Relaxed crystal structures

Ba15PbZr4Ti12O48 (R3m), relaxed in HSE06:
{"group": "R3m", "cell": {"a": 11.465, "c": 28.197}, "sites": [["Ba", "3a", 0, 0, 0], ["Ba", "3a", 0, 0, 0.2494], ["Ba", "3a", 0, 0, 0.5001], ["Ba", "9b", 0.1664, 0.8336, 0.5832], ["Ba", "9b", 0.1665, 0.8335, 0.0832], ["Ba", "9b", 0.1675, 0.8325, 0.3335], ["Ba", "9b", 0.1672, 0.8328, 0.8331], ["Pb", "3a", 0, 0, 0.7578], ["Zr", "3a", 0, 0, 0.1233], ["Zr", "3a", 0, 0, 0.3733], ["Zr", "3a", 0, 0, 0.6249], ["Zr", "3a", 0, 0, 0.8744], ["Ti", "9b", 0.1609, 0.8391, 0.7118], ["Ti", "9b", 0.1623, 0.8377, 0.2119], ["Ti", "9b", 0.1621, 0.8379, 0.4611], ["Ti", "9b", 0.1626, 0.8374, 0.9618], ["O", "9b", 0.0868, 0.9132, 0.1646], ["O", "9b", 0.0869, 0.9131, 0.4146], ["O", "9b", 0.0868, 0.9132, 0.914], ["O", "9b", 0.0882, 0.9118, 0.6635], ["O", "9b", 0.248, 0.752, 0.2452], ["O", "9b", 0.2477, 0.7523, 0.7452], ["O", "9b", 0.2481, 0.7519, 0.9953], ["O", "9b", 0.2499, 0.7501, 0.4932], ["O", "18c", 0.0052, 0.2524, 0.7457], ["O", "18c", 0.0058, 0.2525, 0.2458], ["O", "18c", 0.0063, 0.2529, 0.9956], ["O", "18c", 0.0068, 0.2539, 0.4957]]}

Ba4ZrTi3O12 (R3m), relaxed in HSE06:
{"group": "R3m", "cell": {"a": 11.47, "c": 7.049}, "sites": [["Ba", "3a", 0, 0, 0], ["Ba", "9b", 0.1669, 0.8331, 0.3348], ["Zr", "3a", 0, 0, 0.4952], ["Ti", "9b", 0.1621, 0.8379, 0.8486], ["O", "9b", 0.0867, 0.9133, 0.661], ["O", "9b", 0.2479, 0.7521, 0.9836], ["O", "18c", 0.006, 0.2527, 0.9854]]}

Ba15Zr4Ti12GeO48 (Cm), relaxed in HSE06:
{"group": "Cm", "cell": {"a": 19.91, "b": 11.423, "c": 11.448, "beta": 124.89}, "sites": [["Ba", "2a", 0, 0, 0], ["Ba", "2a", 0.0015, 0, 0.4944], ["Ba", "2a", 0.246, 0, 0.2414], ["Ba", "2a", 0.2494, 0, 0.7443], ["Ba", "2a", 0.5003, 0, 0.4962], ["Ba", "2a", 0.5015, 0, 0.993], ["Ba", "2a", 0.748, 0, 0.7431], ["Ba", "4b", 0.2477, 0.2484, 0.4899], ["Ba", "4b", 0.2479, 0.2522, 0.9926], ["Ba", "4b", 0.4996, 0.2476, 0.7452], ["Ba", "4b", 0.4999, 0.2525, 0.244], ["Zr", "2a", 0.1237, 0, 0.8705], ["Zr", "2a", 0.3721, 0, 0.6173], ["Zr", "2a", 0.6209, 0, 0.3604], ["Zr", "2a", 0.8694, 0, 0.1185], ["Ti", "2a", 0.1224, 0, 0.3553], ["Ti", "2a", 0.3731, 0, 0.1283], ["Ti", "2a", 0.6248, 0, 0.8584], ["Ti", "2a", 0.8776, 0, 0.6398], ["Ti", "4b", 0.131, 0.2449, 0.6205], ["Ti", "4b", 0.1324, 0.2624, 0.1183], ["Ti", "4b", 0.3783, 0.2506, 0.3703], ["Ti", "4b", 0.3799, 0.2431, 0.8831], ["Ge", "2a", 0.7845, 0, 0.3368], ["O", "2a", 0.2421, 0, 0.4906], ["O", "2a", 0.2508, 0, 0.9943], ["O", "2a", 0.4919, 0, 0.2346], ["O", "2a", 0.4988, 0, 0.7446], ["O", "2a", 0.7414, 0, 0.9786], ["O", "2a", 0.7516, 0, 0.4769], ["O", "2a", 0.9916, 0, 0.733], ["O", "2a", 0.9995, 0, 0.2478], ["O", "4b", 0.1168, 0.3662, 0.2342], ["O", "4b", 0.1191, 0.1273, 0.9946], ["O", "4b", 0.1187, 0.3693, 0.9882], ["O", "4b", 0.12, 0.1311, 0.7377], ["O", "4b", 0.12, 0.3792, 0.7436], ["O", "4b", 0.1214, 0.12, 0.2487], ["O", "4b", 0.1211, 0.1299, 0.4982], ["O", "4b", 0.1218, 0.3735, 0.4953], ["O", "4b", 0.2418, 0.2444, 0.2335], ["O", "4b", 0.2415, 0.2513, 0.7366], ["O", "4b", 0.3638, 0.3823, 0.4698], ["O", "4b", 0.369, 0.1307, 0.4837], ["O", "4b", 0.3695, 0.1304, 0.7422], ["O", "4b", 0.3699, 0.3724, 0.9829], ["O", "4b", 0.3698, 0.3786, 0.7326], ["O", "4b", 0.3714, 0.1212, 0.2377], ["O", "4b", 0.3713, 0.1275, 0.988], ["O", "4b", 0.3726, 0.3645, 0.24], ["O", "4b", 0.4885, 0.2491, 0.4847], ["O", "4b", 0.4899, 0.2511, 0.984]]}

Ba15CdZr4Ti12O48 (Cm), relaxed in HSE06:
{"group": "Cm", "cell": {"a": 19.863, "b": 11.441, "c": 11.46, "beta": 125.03}, "sites": [["Ba", "2a", 0, 0, 0], ["Ba", "2a", 0.0001, 0, 0.4996], ["Ba", "2a", 0.2462, 0, 0.2456], ["Ba", "2a", 0.2484, 0, 0.7486], ["Ba", "2a", 0.5001, 0, 0.9991], ["Ba", "2a", 0.7483, 0, 0.2478], ["Ba", "2a", 0.7478, 0, 0.7461], ["Ba", "4b", 0.0001, 0.251, 0.7483], ["Ba", "4b", 0.249, 0.2496, 0.9979], ["Ba", "4b", 0.2486, 0.2505, 0.4978], ["Ba", "4b", 0.4999, 0.2493, 0.25], ["Cd", "2a", 0.4631, 0, 0.4646], ["Zr", "2a", 0.1251, 0, 0.3786], ["Zr", "2a", 0.3765, 0, 0.1276], ["Zr", "2a", 0.6248, 0, 0.8732], ["Zr", "2a", 0.8758, 0, 0.6284], ["Ti", "2a", 0.1249, 0, 0.8631], ["Ti", "2a", 0.3758, 0, 0.6166], ["Ti", "2a", 0.6241, 0, 0.3646], ["Ti", "2a", 0.8749, 0, 0.1116], ["Ti", "4b", 0.1166, 0.2624, 0.6105], ["Ti", "4b", 0.1183, 0.2443, 0.1131], ["Ti", "4b", 0.3688, 0.2437, 0.863], ["Ti", "4b", 0.3693, 0.2579, 0.3651], ["O", "2a", 0.0058, 0, 0.7616], ["O", "2a", 0.2487, 0, 0.0051], ["O", "2a", 0.2569, 0, 0.5117], ["O", "2a", 0.4983, 0, 0.7535], ["O", "2a", 0.5063, 0, 0.2637], ["O", "2a", 0.7488, 0, 0.5034], ["O", "2a", 0.7563, 0, 0.0115], ["O", "2a", 0.9978, 0, 0.2533], ["O", "4b", 0.0054, 0.2542, 0.509], ["O", "4b", 0.0065, 0.2503, 0.0102], ["O", "4b", 0.1266, 0.1204, 0.7604], ["O", "4b", 0.1269, 0.1293, 0.0108], ["O", "4b", 0.1271, 0.1288, 0.5113], ["O", "4b", 0.1268, 0.3795, 0.26], ["O", "4b", 0.1279, 0.1302, 0.2539], ["O", "4b", 0.128, 0.3721, 0.0111], ["O", "4b", 0.1287, 0.3711, 0.5092], ["O", "4b", 0.1305, 0.368, 0.7564], ["O", "4b", 0.2572, 0.2497, 0.2611], ["O", "4b", 0.2577, 0.2494, 0.7608], ["O", "4b", 0.3775, 0.1281, 0.7593], ["O", "4b", 0.3773, 0.3696, 0.26], ["O", "4b", 0.3773, 0.3791, 0.0095], ["O", "4b", 0.3784, 0.1303, 0.0051], ["O", "4b", 0.3783, 0.3716, 0.7617], ["O", "4b", 0.3788, 0.3691, 0.5041], ["O", "4b", 0.3795, 0.1188, 0.5104], ["O", "4b", 0.3808, 0.124, 0.2692]]}

Ba15Zr4Ti12GeO48 (R3m), no spin, relaxed in HSE06:
{"group": "R3m", "cell": {"a": 11.466, "c": 28.232}, "sites": [["Ba", "3a", 0, 0, 0], ["Ba", "3a", 0, 0, 0.2479], ["Ba", "3a", 0, 0, 0.4993], ["Ba", "9b", 0.1651, 0.8349, 0.582], ["Ba", "9b", 0.1656, 0.8344, 0.0818], ["Ba", "9b", 0.1686, 0.8314, 0.3327], ["Ba", "9b", 0.1678, 0.8322, 0.8311], ["Ge", "3a", 0, 0, 0.7745], ["Zr", "3a", 0, 0, 0.1216], ["Zr", "3a", 0, 0, 0.3718], ["Zr", "3a", 0, 0, 0.625], ["Zr", "3a", 0, 0, 0.8763], ["Ti", "9b", 0.1595, 0.8405, 0.7107], ["Ti", "9b", 0.162, 0.838, 0.2109], ["Ti", "9b", 0.162, 0.838, 0.4581], ["Ti", "9b", 0.1633, 0.8367, 0.9607], ["O", "9b", 0.087, 0.913, 0.1636], ["O", "9b", 0.0867, 0.9133, 0.4139], ["O", "9b", 0.0872, 0.9128, 0.9119], ["O", "9b", 0.0894, 0.9106, 0.6613], ["O", "9b", 0.248, 0.752, 0.2439], ["O", "9b", 0.2481, 0.7519, 0.7441], ["O", "9b", 0.2482, 0.7518, 0.9946], ["O", "9b", 0.2556, 0.7444, 0.4877], ["O", "18c", 0.0052, 0.2571, 0.7442], ["O", "18c", 0.0058, 0.252, 0.2447], ["O", "18c", 0.0069, 0.2526, 0.9937], ["O", "18c", 0.01, 0.2578, 0.4946]]}

Ba15PbZr4Ti12O48 (Cm), no spin, relaxed in HSE06:
{"group": "Cm", "cell": {"a": 19.902, "b": 11.444, "c": 11.469, "beta": 125.13}, "sites": [["Ba", "2a", 0, 0, 0], ["Ba", "2a", 0.0017, 0, 0.4994], ["Ba", "2a", 0.2481, 0, 0.2463], ["Ba", "2a", 0.2505, 0, 0.7493], ["Ba", "2a", 0.5003, 0, 0.4995], ["Ba", "2a", 0.5018, 0, 0.9991], ["Ba", "2a", 0.7492, 0, 0.7466], ["Ba", "4b", 0.2494, 0.25, 0.496], ["Ba", "4b", 0.2494, 0.2508, 0.9972], ["Ba", "4b", 0.5001, 0.2493, 0.7496], ["Ba", "4b", 0.5003, 0.2509, 0.2493], ["Zr", "2a", 0.1238, 0, 0.873], ["Zr", "2a", 0.3734, 0, 0.6223], ["Zr", "2a", 0.6235, 0, 0.3697], ["Zr", "2a", 0.8723, 0, 0.121], ["Ti", "2a", 0.1238, 0, 0.3593], ["Ti", "2a", 0.3741, 0, 0.1355], ["Ti", "2a", 0.6248, 0, 0.8607], ["Ti", "2a", 0.875, 0, 0.637], ["Ti", "4b", 0.1314, 0.244, 0.6235], ["Ti", "4b", 0.1316, 0.2599, 0.1221], ["Ti", "4b", 0.3802, 0.2543, 0.3832], ["Ti", "4b", 0.3808, 0.2429, 0.8864], ["Pb", "2a", 0.7668, 0, 0.2787], ["O", "2a", 0.2433, 0, 0.4951], ["O", "2a", 0.2515, 0, 0.9969], ["O", "2a", 0.493, 0, 0.2385], ["O", "2a", 0.5006, 0, 0.7516], ["O", "2a", 0.7429, 0, 0.9903], ["O", "2a", 0.7512, 0, 0.4921], ["O", "2a", 0.9929, 0, 0.7375], ["O", "2a", 1.0008, 0, 0.253], ["O", "4b", 0.1198, 0.3678, 0.241], ["O", "4b", 0.1211, 0.1274, 1.0004], ["O", "4b", 0.1209, 0.3698, 0.9977], ["O", "4b", 0.1213, 0.1312, 0.7426], ["O", "4b", 0.1217, 0.3795, 0.7506], ["O", "4b", 0.1223, 0.1202, 0.2527], ["O", "4b", 0.1223, 0.1297, 0.5028], ["O", "4b", 0.1215, 0.3729, 0.5001], ["O", "4b", 0.243, 0.2483, 0.2403], ["O", "4b", 0.2428, 0.2518, 0.7411], ["O", "4b", 0.3698, 0.3739, 0.4838], ["O", "4b", 0.3707, 0.1285, 0.4881], ["O", "4b", 0.3711, 0.1308, 0.7467], ["O", "4b", 0.3712, 0.3724, 0.9885], ["O", "4b", 0.3717, 0.3794, 0.7379], ["O", "4b", 0.3721, 0.1211, 0.2399], ["O", "4b", 0.3724, 0.1289, 0.9901], ["O", "4b", 0.3705, 0.3697, 0.2463], ["O", "4b", 0.4915, 0.2485, 0.4899], ["O", "4b", 0.4922, 0.2516, 0.9903]]}

Ba15SrZr4Ti12O48 (R3m), relaxed in HSE06:
{"group": "R3m", "cell": {"a": 11.455, "c": 28.177}, "sites": [["Ba", "3a", 0, 0, 0], ["Ba", "3a", 0, 0, 0.25], ["Ba", "3a", 0, 0, 0.4999], ["Ba", "9b", 0.1665, 0.8335, 0.083], ["Ba", "9b", 0.1665, 0.8335, 0.333], ["Ba", "9b", 0.1663, 0.8337, 0.833], ["Ba", "9b", 0.1665, 0.8335, 0.583], ["Sr", "3a", 0, 0, 0.7478], ["Zr", "3a", 0, 0, 0.1261], ["Zr", "3a", 0, 0, 0.3762], ["Zr", "3a", 0, 0, 0.6264], ["Zr", "3a", 0, 0, 0.8757], ["Ti", "9b", 0.1704, 0.8296, 0.7049], ["Ti", "9b", 0.171, 0.829, 0.2045], ["Ti", "9b", 0.1711, 0.8289, 0.9546], ["Ti", "9b", 0.1723, 0.8277, 0.4543], ["O", "9b", 0.0841, 0.9159, 0.6722], ["O", "9b", 0.0853, 0.9147, 0.171], ["O", "9b", 0.0854, 0.9146, 0.9209], ["O", "9b", 0.0859, 0.9141, 0.4208], ["O", "9b", 0.2463, 0.7537, 0.7517], ["O", "9b", 0.2466, 0.7534, 0.0016], ["O", "9b", 0.2465, 0.7535, 0.2518], ["O", "9b", 0.247, 0.753, 0.5012], ["O", "18c", 0.086, 0.413, 0.6706], ["O", "18c", 0.086, 0.4135, 0.1704], ["O", "18c", 0.0865, 0.414, 0.9205], ["O", "18c", 0.0887, 0.4172, 0.4203]]}

Ba16HfZr3Ti12O48 (I4mm), relaxed in HSE06:
{"group": "I4mm", "cell": {"a": 11.368, "c": 16.387}, "sites": [["Ba", "8d", 0.249, 0, 0], ["Ba", "8d", 0.2492, 0, 0.5], ["Ba", "8d", 0.2508, 0, 0.25], ["Ba", "8d", 0.2508, 0, 0.75], ["Hf", "2a", 0, 0, 0.1266], ["Zr", "2a", 0, 0, 0.6263], ["Zr", "4b", 0, 0.5, 0.3764], ["Ti", "2a", 0, 0, 0.375], ["Ti", "2a", 0, 0, 0.8753], ["Ti", "4b", 0, 0.5, 0.1252], ["Ti", "8c", 0.2498, 0.2498, 0.1187], ["Ti", "8c", 0.25, 0.25, 0.3687], ["O", "2a", 0, 0, 0.0007], ["O", "2a", 0, 0, 0.2572], ["O", "2a", 0, 0, 0.5002], ["O", "2a", 0, 0, 0.758], ["O", "4b", 0, 0.5, 0.0079], ["O", "4b", 0, 0.5, 0.2503], ["O", "8c", 0.1246, 0.1246, 0.3783], ["O", "8c", 0.1247, 0.1247, 0.8784], ["O", "8c", 0.129, 0.129, 0.13], ["O", "8c", 0.1294, 0.1294, 0.6301], ["O", "8c", 0.25, 0.25, 0.0092], ["O", "8c", 0.25, 0.25, 0.2591], ["O", "16e", 0.1247, 0.3752, 0.1284], ["O", "16e", 0.1293, 0.3707, 0.3802]]}

Ba15Zr4Ti12SnO48 (R3m), relaxed in HSE06:
{"group": "R3m", "cell": {"a": 11.468, "c": 28.205}, "sites": [["Ba", "3a", 0, 0, 0], ["Ba", "3a", 0, 0, 0.2487], ["Ba", "3a", 0, 0, 0.4999], ["Ba", "9b", 0.166, 0.834, 0.0826], ["Ba", "9b", 0.1658, 0.8342, 0.5827], ["Ba", "9b", 0.1681, 0.8319, 0.3332], ["Ba", "9b", 0.1677, 0.8323, 0.8323], ["Zr", "3a", 0, 0, 0.1224], ["Zr", "3a", 0, 0, 0.3726], ["Zr", "3a", 0, 0, 0.6253], ["Zr", "3a", 0, 0, 0.8753], ["Ti", "9b", 0.1604, 0.8396, 0.7112], ["Ti", "9b", 0.1623, 0.8377, 0.2115], ["Ti", "9b", 0.1618, 0.8382, 0.4598], ["Ti", "9b", 0.163, 0.837, 0.9613], ["Sn", "3a", 0, 0, 0.7651], ["O", "9b", 0.0869, 0.9131, 0.1642], ["O", "9b", 0.0867, 0.9133, 0.4144], ["O", "9b", 0.0869, 0.9131, 0.913], ["O", "9b", 0.0893, 0.9107, 0.6622], ["O", "9b", 0.248, 0.752, 0.2447], ["O", "9b", 0.2479, 0.7521, 0.7447], ["O", "9b", 0.2481, 0.7519, 0.9951], ["O", "9b", 0.2524, 0.7476, 0.4905], ["O", "18c", 0.0055, 0.2551, 0.7451], ["O", "18c", 0.0058, 0.2522, 0.2454], ["O", "18c", 0.0067, 0.2527, 0.9948], ["O", "18c", 0.0082, 0.2555, 0.4953]]}

Ba15Zr4Ti12SnO48 (Cm), no spin, relaxed in HSE06:
{"group": "Cm", "cell": {"a": 19.916, "b": 11.439, "c": 11.46, "beta": 125.01}, "sites": [["Ba", "2a", 0, 0, 0], ["Ba", "2a", 0.0022, 0, 0.4972], ["Ba", "2a", 0.2469, 0, 0.2438], ["Ba", "2a", 0.2502, 0, 0.747], ["Ba", "2a", 0.5006, 0, 0.4984], ["Ba", "2a", 0.5021, 0, 0.9962], ["Ba", "2a", 0.7487, 0, 0.7447], ["Ba", "4b", 0.2485, 0.2488, 0.493], ["Ba", "4b", 0.2487, 0.2518, 0.9952], ["Ba", "4b", 0.4999, 0.2485, 0.7474], ["Ba", "4b", 0.5002, 0.2519, 0.2465], ["Zr", "2a", 0.1238, 0, 0.8718], ["Zr", "2a", 0.3729, 0, 0.6201], ["Zr", "2a", 0.622, 0, 0.3651], ["Zr", "2a", 0.8708, 0, 0.1196], ["Ti", "2a", 0.1231, 0, 0.3571], ["Ti", "2a", 0.3736, 0, 0.1322], ["Ti", "2a", 0.6251, 0, 0.8595], ["Ti", "2a", 0.8764, 0, 0.6382], ["Ti", "4b", 0.1314, 0.2446, 0.6223], ["Ti", "4b", 0.1318, 0.2612, 0.1198], ["Ti", "4b", 0.3798, 0.2516, 0.3771], ["Ti", "4b", 0.3804, 0.2429, 0.8849], ["Sn", "2a", 0.7754, 0, 0.307], ["O", "2a", 0.2428, 0, 0.4927], ["O", "2a", 0.2512, 0, 0.9957], ["O", "2a", 0.4923, 0, 0.2366], ["O", "2a", 0.4996, 0, 0.7477], ["O", "2a", 0.7422, 0, 0.9823], ["O", "2a", 0.7511, 0, 0.4835], ["O", "2a", 0.9921, 0, 0.7345], ["O", "2a", 1.0002, 0, 0.2503], ["O", "4b", 0.118, 0.3667, 0.2374], ["O", "4b", 0.1199, 0.1271, 0.9972], ["O", "4b", 0.1193, 0.3688, 0.9917], ["O", "4b", 0.1207, 0.1312, 0.7401], ["O", "4b", 0.1207, 0.3793, 0.7467], ["O", "4b", 0.1218, 0.12, 0.2507], ["O", "4b", 0.1218, 0.1299, 0.5007], ["O", "4b", 0.1217, 0.3732, 0.4977], ["O", "4b", 0.2421, 0.2459, 0.2365], ["O", "4b", 0.2423, 0.2516, 0.739], ["O", "4b", 0.3668, 0.3774, 0.4755], ["O", "4b", 0.37, 0.1295, 0.4857], ["O", "4b", 0.3703, 0.1306, 0.7443], ["O", "4b", 0.3708, 0.3724, 0.9857], ["O", "4b", 0.3707, 0.3792, 0.7346], ["O", "4b", 0.3718, 0.1211, 0.2389], ["O", "4b", 0.3719, 0.1283, 0.989], ["O", "4b", 0.3721, 0.3667, 0.2433], ["O", "4b", 0.4904, 0.2484, 0.4875], ["O", "4b", 0.491, 0.2514, 0.9869]]}

Ba15CaZr4Ti12O48 (R3m), relaxed in HSE06:
{"group": "R3m", "cell": {"a": 11.446, "c": 28.178}, "sites": [["Ba", "3a", 0, 0, 0], ["Ba", "3a", 0, 0, 0.2495], ["Ba", "3a", 0, 0, 0.4997], ["Ba", "9b", 0.1667, 0.8333, 0.0833], ["Ba", "9b", 0.1673, 0.8327, 0.3334], ["Ba", "9b", 0.1666, 0.8334, 0.5833], ["Ba", "9b", 0.1671, 0.8329, 0.8332], ["Ca", "3a", 0, 0, 0.759], ["Zr", "3a", 0, 0, 0.1233], ["Zr", "3a", 0, 0, 0.3735], ["Zr", "3a", 0, 0, 0.6244], ["Zr", "3a", 0, 0, 0.8738], ["Ti", "9b", 0.16, 0.84, 0.712], ["Ti", "9b", 0.1622, 0.8378, 0.2118], ["Ti", "9b", 0.1633, 0.8367, 0.461], ["Ti", "9b", 0.1626, 0.8374, 0.9618], ["O", "9b", 0.0868, 0.9132, 0.1646], ["O", "9b", 0.0871, 0.9129, 0.4145], ["O", "9b", 0.0871, 0.9129, 0.6643], ["O", "9b", 0.0868, 0.9132, 0.9142], ["O", "9b", 0.2471, 0.7529, 0.7455], ["O", "9b", 0.248, 0.752, 0.2451], ["O", "9b", 0.2481, 0.7519, 0.9953], ["O", "9b", 0.2507, 0.7493, 0.4927], ["O", "18c", 0.0041, 0.2477, 0.7459], ["O", "18c", 0.0057, 0.2525, 0.2458], ["O", "18c", 0.0061, 0.2534, 0.9959], ["O", "18c", 0.0069, 0.2548, 0.4956]]}

Ba15Zr4Ti12SnO48 (Cm), relaxed in HSEsol:
{"group": "Cm", "cell": {"a": 19.708, "b": 11.34, "c": 11.349, "beta": 125.07}, "sites": [["Ba", "2a", 0, 0, 0], ["Ba", "2a", 0.0001, 0, 0.5], ["Ba", "2a", 0.2458, 0, 0.2463], ["Ba", "2a", 0.2476, 0, 0.7492], ["Ba", "2a", 0.5005, 0, 0.0005], ["Ba", "2a", 0.7461, 0, 0.7441], ["Ba", "2a", 0.7479, 0, 0.2473], ["Ba", "4b", 0, 0.2507, 0.7487], ["Ba", "4b", 0.2484, 0.2496, 0.998], ["Ba", "4b", 0.2482, 0.2508, 0.4975], ["Ba", "4b", 0.5, 0.2491, 0.2503], ["Zr", "2a", 0.1244, 0, 0.3779], ["Zr", "2a", 0.3762, 0, 0.1268], ["Zr", "2a", 0.6237, 0, 0.8712], ["Zr", "2a", 0.8753, 0, 0.6279], ["Ti", "2a", 0.1248, 0, 0.8647], ["Ti", "2a", 0.3744, 0, 0.6237], ["Ti", "2a", 0.6236, 0, 0.3648], ["Ti", "2a", 0.8741, 0, 0.1116], ["Ti", "4b", 0.1167, 0.2603, 0.6112], ["Ti", "4b", 0.1184, 0.2455, 0.114], ["Ti", "4b", 0.3684, 0.2455, 0.8644], ["Ti", "4b", 0.3695, 0.258, 0.3659], ["Sn", "2a", 0.4666, 0, 0.4764], ["O", "2a", 0.0053, 0, 0.7605], ["O", "2a", 0.2484, 0, 0.0055], ["O", "2a", 0.2564, 0, 0.5103], ["O", "2a", 0.4975, 0, 0.7575], ["O", "2a", 0.5059, 0, 0.2551], ["O", "2a", 0.748, 0, 0.5025], ["O", "2a", 0.756, 0, 0.0102], ["O", "2a", 0.9967, 0, 0.2518], ["O", "4b", 0.0049, 0.2472, 0.508], ["O", "4b", 0.0053, 0.2509, 0.0086], ["O", "4b", 0.1263, 0.1286, 0.0091], ["O", "4b", 0.1268, 0.1207, 0.7599], ["O", "4b", 0.1272, 0.1305, 0.2529], ["O", "4b", 0.1274, 0.3785, 0.2584], ["O", "4b", 0.1278, 0.1278, 0.5119], ["O", "4b", 0.1285, 0.3696, 0.5065], ["O", "4b", 0.1281, 0.3721, 0.011], ["O", "4b", 0.131, 0.3659, 0.7576], ["O", "4b", 0.2566, 0.2486, 0.2599], ["O", "4b", 0.2567, 0.2495, 0.7592], ["O", "4b", 0.3761, 0.1267, 0.7561], ["O", "4b", 0.3762, 0.3698, 0.2569], ["O", "4b", 0.3772, 0.1311, 0.0036], ["O", "4b", 0.3766, 0.3782, 0.0068], ["O", "4b", 0.3776, 0.3688, 0.5028], ["O", "4b", 0.3779, 0.3713, 0.7611], ["O", "4b", 0.3811, 0.1171, 0.51], ["O", "4b", 0.3819, 0.1222, 0.272]]}
